Relaxed crystal structures

RuPt15B16 (Cm), relaxed in r2SCAN:
{"group": "Cm", "cell": {"a": 10.59, "b": 12.265, "c": 6.697, "beta": 121.67}, "sites": [["Ru", "2a", 0, 0, 0], ["Pt", "2a", 0.0244, 0, 0.5878], ["Pt", "2a", 0.4985, 0, 0.0049], ["Pt", "2a", 0.5252, 0, 0.5851], ["Pt", "4b", 0.0241, 0.2485, 0.5861], ["Pt", "4b", 0.2447, 0.1233, 0.0056], ["Pt", "4b", 0.2536, 0.3767, 0.003], ["Pt", "4b", 0.2743, 0.3765, 0.5844], ["Pt", "4b", 0.2749, 0.1241, 0.5882], ["Pt", "4b", 0.4982, 0.2512, 0.0063], ["B", "2a", 0.1187, 0, 0.3661], ["B", "2a", 0.3988, 0, 0.2093], ["B", "2a", 0.6226, 0, 0.3779], ["B", "2a", 0.9084, 0, 0.2136], ["B", "4b", 0.1245, 0.2503, 0.3832], ["B", "4b", 0.1476, 0.1217, 0.2146], ["B", "4b", 0.1512, 0.3748, 0.2068], ["B", "4b", 0.3725, 0.3757, 0.3785], ["B", "4b", 0.3736, 0.1257, 0.383], ["B", "4b", 0.3988, 0.249, 0.2101]]}

Pt15GaB16 (Cm), relaxed in r2SCAN:
{"group": "Cm", "cell": {"a": 10.695, "b": 12.372, "c": 6.661, "beta": 122.35}, "sites": [["Pt", "2a", 0, 0, 0], ["Pt", "2a", 0.0304, 0, 0.582], ["Pt", "2a", 0.4967, 0, 0.9975], ["Pt", "4b", 0.001, 0.2475, 0.0008], ["Pt", "4b", 0.0272, 0.2497, 0.5813], ["Pt", "4b", 0.2507, 0.3744, 0.0064], ["Pt", "4b", 0.2528, 0.1212, 0.9979], ["Pt", "4b", 0.2754, 0.3763, 0.586], ["Pt", "4b", 0.2801, 0.1256, 0.5808], ["Ga", "2a", 0.5462, 0, 0.6495], ["B", "2a", 0.1292, 0, 0.3791], ["B", "2a", 0.4208, 0, 0.2609], ["B", "2a", 0.6222, 0, 0.3737], ["B", "2a", 0.9023, 0, 0.204], ["B", "4b", 0.1277, 0.2502, 0.3798], ["B", "4b", 0.1493, 0.3739, 0.2067], ["B", "4b", 0.1526, 0.1239, 0.2012], ["B", "4b", 0.3758, 0.1251, 0.3714], ["B", "4b", 0.3769, 0.3765, 0.3864], ["B", "4b", 0.401, 0.2483, 0.2004]]}

Pt15B16As (Cm), relaxed in r2SCAN:
{"group": "Cm", "cell": {"a": 10.879, "b": 12.564, "c": 6.645, "beta": 123.2}, "sites": [["Pt", "2a", 0, 0, 0], ["Pt", "2a", 0.026, 0, 0.5795], ["Pt", "2a", 0.4972, 0, 0.0122], ["Pt", "4b", 0.0244, 0.2444, 0.5782], ["Pt", "4b", 0.2456, 0.127, 0.0004], ["Pt", "4b", 0.25, 0.3721, 0.9989], ["Pt", "4b", 0.2716, 0.1265, 0.5856], ["Pt", "4b", 0.2818, 0.3704, 0.5857], ["Pt", "4b", 0.4972, 0.2506, 0.9999], ["B", "2a", 0.1263, 0, 0.3817], ["B", "2a", 0.3861, 0, 0.1845], ["B", "2a", 0.6405, 0, 0.3978], ["B", "2a", 0.8976, 0, 0.1937], ["B", "4b", 0.125, 0.2512, 0.3803], ["B", "4b", 0.148, 0.1247, 0.2035], ["B", "4b", 0.1484, 0.3743, 0.2004], ["B", "4b", 0.3721, 0.1298, 0.3855], ["B", "4b", 0.3735, 0.3789, 0.3784], ["B", "4b", 0.3986, 0.248, 0.1981], ["As", "2a", 0.5248, 0, 0.5785]]}

Pt15B16As (Cm), no spin, relaxed in r2SCAN:
{"group": "Cm", "cell": {"a": 10.879, "b": 12.563, "c": 6.645, "beta": 123.19}, "sites": [["Pt", "2a", 0, 0, 0], ["Pt", "2a", 0.026, 0, 0.5795], ["Pt", "2a", 0.4972, 0, 1.0122], ["Pt", "4b", -0.0028, 0.2494, -0.0001], ["Pt", "4b", 0.0244, 0.2445, 0.5782], ["Pt", "4b", 0.25, 0.3721, -0.001], ["Pt", "4b", 0.2456, 0.127, 1.0003], ["Pt", "4b", 0.2818, 0.3704, 0.5857], ["Pt", "4b", 0.2716, 0.1265, 0.5856], ["As", "2a", 0.5249, 0, 0.5786], ["B", "2a", 0.1263, 0, 0.3817], ["B", "2a", 0.3861, 0, 0.1846], ["B", "2a", 0.6405, 0, 0.3978], ["B", "2a", 0.8976, 0, 0.1937], ["B", "4b", 0.125, 0.2512, 0.3803], ["B", "4b", 0.1484, 0.3743, 0.2004], ["B", "4b", 0.148, 0.1247, 0.2035], ["B", "4b", 0.3721, 0.1298, 0.3855], ["B", "4b", 0.3736, 0.3789, 0.3784], ["B", "4b", 0.3987, 0.248, 0.1981]]}

Pt15SiB16 (Cm), relaxed in r2SCAN:
{"group": "Cm", "cell": {"a": 10.714, "b": 12.338, "c": 6.647, "beta": 122.6}, "sites": [["Pt", "2a", 0, 0, 0], ["Pt", "2a", 0.0287, 0, 0.5829], ["Pt", "2a", 0.4981, 0, 0.9752], ["Pt", "4b", 0.0273, 0.2473, 0.5838], ["Pt", "4b", 0.2469, 0.3755, 0.0005], ["Pt", "4b", 0.2561, 0.1188, 0.0051], ["Pt", "4b", 0.2753, 0.3768, 0.5853], ["Pt", "4b", 0.2767, 0.1261, 0.5833], ["Pt", "4b", 0.4986, 0.2524, 0.0011], ["Si", "2a", 0.5324, 0, 0.6366], ["B", "2a", 0.1274, 0, 0.3798], ["B", "2a", 0.4275, 0, 0.2814], ["B", "2a", 0.6155, 0, 0.3651], ["B", "2a", 0.9019, 0, 0.2029], ["B", "4b", 0.1261, 0.2508, 0.3801], ["B", "4b", 0.1474, 0.3749, 0.2063], ["B", "4b", 0.1532, 0.1244, 0.2028], ["B", "4b", 0.3744, 0.3764, 0.3831], ["B", "4b", 0.3802, 0.1225, 0.3847], ["B", "4b", 0.399, 0.2485, 0.2019]]}

Pt15AgB16 (Cm), relaxed in r2SCAN:
{"group": "Cm", "cell": {"a": 10.673, "b": 12.31, "c": 6.705, "beta": 122.07}, "sites": [["Pt", "2a", 0, 0, 0], ["Pt", "2a", 0.0303, 0, 0.5813], ["Pt", "2a", 0.4974, 0, 0.0046], ["Pt", "4b", 0.0022, 0.2494, 1], ["Pt", "4b", 0.0294, 0.2515, 0.5822], ["Pt", "4b", 0.251, 0.1239, 0.9972], ["Pt", "4b", 0.2557, 0.3717, 0.0079], ["Pt", "4b", 0.2773, 0.3767, 0.5832], ["Pt", "4b", 0.2805, 0.1253, 0.5795], ["Ag", "2a", 0.5424, 0, 0.6262], ["B", "2a", 0.1285, 0, 0.3772], ["B", "2a", 0.4061, 0, 0.2228], ["B", "2a", 0.6276, 0, 0.3731], ["B", "2a", 0.9025, 0, 0.2046], ["B", "4b", 0.1281, 0.2509, 0.3776], ["B", "4b", 0.1521, 0.1243, 0.2025], ["B", "4b", 0.1529, 0.3747, 0.2048], ["B", "4b", 0.374, 0.1261, 0.3691], ["B", "4b", 0.3786, 0.3754, 0.3828], ["B", "4b", 0.406, 0.2476, 0.2067]]}

Pt15AgB16 (Cm), relaxed in LDA:
{"group": "Cm", "cell": {"a": 10.521, "b": 12.15, "c": 6.627, "beta": 122.02}, "sites": [["Pt", "2a", 0, 0, 0], ["Pt", "2a", 0.0309, 0, 0.5856], ["Pt", "2a", 0.497, 0, 0.0037], ["Pt", "4b", 0.0018, 0.2493, 0.9997], ["Pt", "4b", 0.0307, 0.2515, 0.5869], ["Pt", "4b", 0.2508, 0.1241, 0.9977], ["Pt", "4b", 0.2549, 0.3717, 0.0067], ["Pt", "4b", 0.2784, 0.3765, 0.5873], ["Pt", "4b", 0.2817, 0.1253, 0.5846], ["Ag", "2a", 0.5422, 0, 0.6258], ["B", "2a", 0.1285, 0, 0.379], ["B", "2a", 0.4065, 0, 0.2241], ["B", "2a", 0.6267, 0, 0.3751], ["B", "2a", 0.9029, 0, 0.2072], ["B", "4b", 0.1283, 0.2506, 0.379], ["B", "4b", 0.1532, 0.1243, 0.2063], ["B", "4b", 0.1533, 0.3748, 0.2075], ["B", "4b", 0.3752, 0.1254, 0.3723], ["B", "4b", 0.3785, 0.3751, 0.3836], ["B", "4b", 0.4066, 0.2478, 0.2099]]}

OsPt15B16 (Cm), relaxed in r2SCAN:
{"group": "Cm", "cell": {"a": 10.609, "b": 12.279, "c": 6.696, "beta": 121.74}, "sites": [["Os", "2a", 0, 0, 0], ["Pt", "2a", 0.0236, 0, 0.5889], ["Pt", "2a", 0.4992, 0, 0.0056], ["Pt", "2a", 0.5252, 0, 0.585], ["Pt", "4b", 0.0249, 0.249, 0.586], ["Pt", "4b", 0.2453, 0.1233, 0.0061], ["Pt", "4b", 0.2538, 0.3764, 0.0029], ["Pt", "4b", 0.2755, 0.1243, 0.5893], ["Pt", "4b", 0.2761, 0.3778, 0.5854], ["Pt", "4b", 0.4986, 0.2505, 0.0071], ["B", "2a", 0.1197, 0, 0.37], ["B", "2a", 0.3994, 0, 0.2091], ["B", "2a", 0.6228, 0, 0.3782], ["B", "2a", 0.909, 0, 0.2146], ["B", "4b", 0.1263, 0.2511, 0.3851], ["B", "4b", 0.148, 0.122, 0.2159], ["B", "4b", 0.1518, 0.3747, 0.2074], ["B", "4b", 0.3733, 0.3752, 0.3784], ["B", "4b", 0.3739, 0.1257, 0.384], ["B", "4b", 0.3992, 0.2487, 0.2101]]}

MoPt15B16 (Cm), relaxed in r2SCAN:
{"group": "Cm", "cell": {"a": 10.591, "b": 12.222, "c": 6.715, "beta": 121.58}, "sites": [["Mo", "2a", 0, 0, 0], ["Pt", "2a", 0.0347, 0, 0.6123], ["Pt", "2a", 0.5072, 0, 0.0279], ["Pt", "2a", 0.5324, 0, 0.6047], ["Pt", "4b", 0.0035, 0.2465, 0.0273], ["Pt", "4b", 0.0308, 0.2494, 0.6054], ["Pt", "4b", 0.2507, 0.1209, 0.0272], ["Pt", "4b", 0.2629, 0.3766, 0.0207], ["Pt", "4b", 0.2798, 0.3751, 0.6015], ["Pt", "4b", 0.2828, 0.1238, 0.6162], ["B", "2a", 0.1226, 0, 0.3743], ["B", "2a", 0.4079, 0, 0.2315], ["B", "2a", 0.6304, 0, 0.3992], ["B", "2a", 0.9177, 0, 0.242], ["B", "4b", 0.1309, 0.2484, 0.4033], ["B", "4b", 0.1584, 0.1213, 0.2453], ["B", "4b", 0.159, 0.3741, 0.2252], ["B", "4b", 0.3794, 0.1253, 0.4061], ["B", "4b", 0.3795, 0.3756, 0.3978], ["B", "4b", 0.4042, 0.2483, 0.2308]]}

Pt15GeB16 (Cm), relaxed in r2SCAN:
{"group": "Cm", "cell": {"a": 10.792, "b": 12.448, "c": 6.643, "beta": 122.87}, "sites": [["Pt", "2a", 0, 0, 0], ["Pt", "2a", 0.0293, 0, 0.5826], ["Pt", "2a", 0.4945, 0, 0.0002], ["Pt", "4b", 0.0262, 0.2466, 0.5824], ["Pt", "4b", 0.2492, 0.374, 0.0048], ["Pt", "4b", 0.253, 0.1207, 0.0037], ["Pt", "4b", 0.2765, 0.1262, 0.5838], ["Pt", "4b", 0.2763, 0.3752, 0.5856], ["Pt", "4b", 0.4983, 0.2531, 0.0011], ["Ge", "2a", 0.5399, 0, 0.6388], ["B", "2a", 0.1281, 0, 0.3815], ["B", "2a", 0.4186, 0, 0.2568], ["B", "2a", 0.6247, 0, 0.38], ["B", "2a", 0.9008, 0, 0.2003], ["B", "4b", 0.1264, 0.2506, 0.3817], ["B", "4b", 0.1465, 0.3733, 0.2034], ["B", "4b", 0.1511, 0.124, 0.2021], ["B", "4b", 0.3756, 0.1271, 0.381], ["B", "4b", 0.3756, 0.3777, 0.3861], ["B", "4b", 0.399, 0.2482, 0.1998]]}

Pt18AlSiB15P (Cm), no spin, relaxed in r2SCAN:
{"group": "Cm", "cell": {"a": 16.847, "b": 9.672, "c": 5.879, "beta": 109.57}, "sites": [["Pt", "2a", 0, 0, 0], ["Pt", "2a", 0.1317, 0, 0.4359], ["Pt", "2a", 0.3284, 0, 0.0104], ["Pt", "2a", 0.464, 0, 0.4383], ["Pt", "2a", 0.6552, 0, 0.9968], ["Pt", "2a", 0.7965, 0, 0.4326], ["Pt", "4b", 0.1271, 0.332, 0.3941], ["Pt", "4b", 0.1289, 0.1946, 0.9837], ["Pt", "4b", 0.2898, 0.166, 0.3991], ["Pt", "4b", 0.2922, 0.2966, 0.9907], ["Pt", "4b", 0.4588, 0.3359, 0.3854], ["Pt", "4b", 0.4637, 0.1927, 0.9782], ["Al", "2a", 0.8508, 0, 0.885], ["Si", "2a", 0.1827, 0, 0.8653], ["B", "2a", 0.2662, 0, 0.6097], ["B", "2a", 0.6005, 0, 0.5896], ["B", "2a", 0.9301, 0, 0.5958], ["B", "4b", 0.0012, 0.1618, 0.7601], ["B", "4b", 0.0899, 0.1728, 0.5867], ["B", "4b", 0.1689, 0.3374, 0.7674], ["B", "4b", 0.2587, 0.33, 0.5958], ["B", "4b", 0.3344, 0.1646, 0.7727], ["B", "4b", 0.4201, 0.1793, 0.5756], ["P", "2a", 0.5131, 0, 0.8556]]}
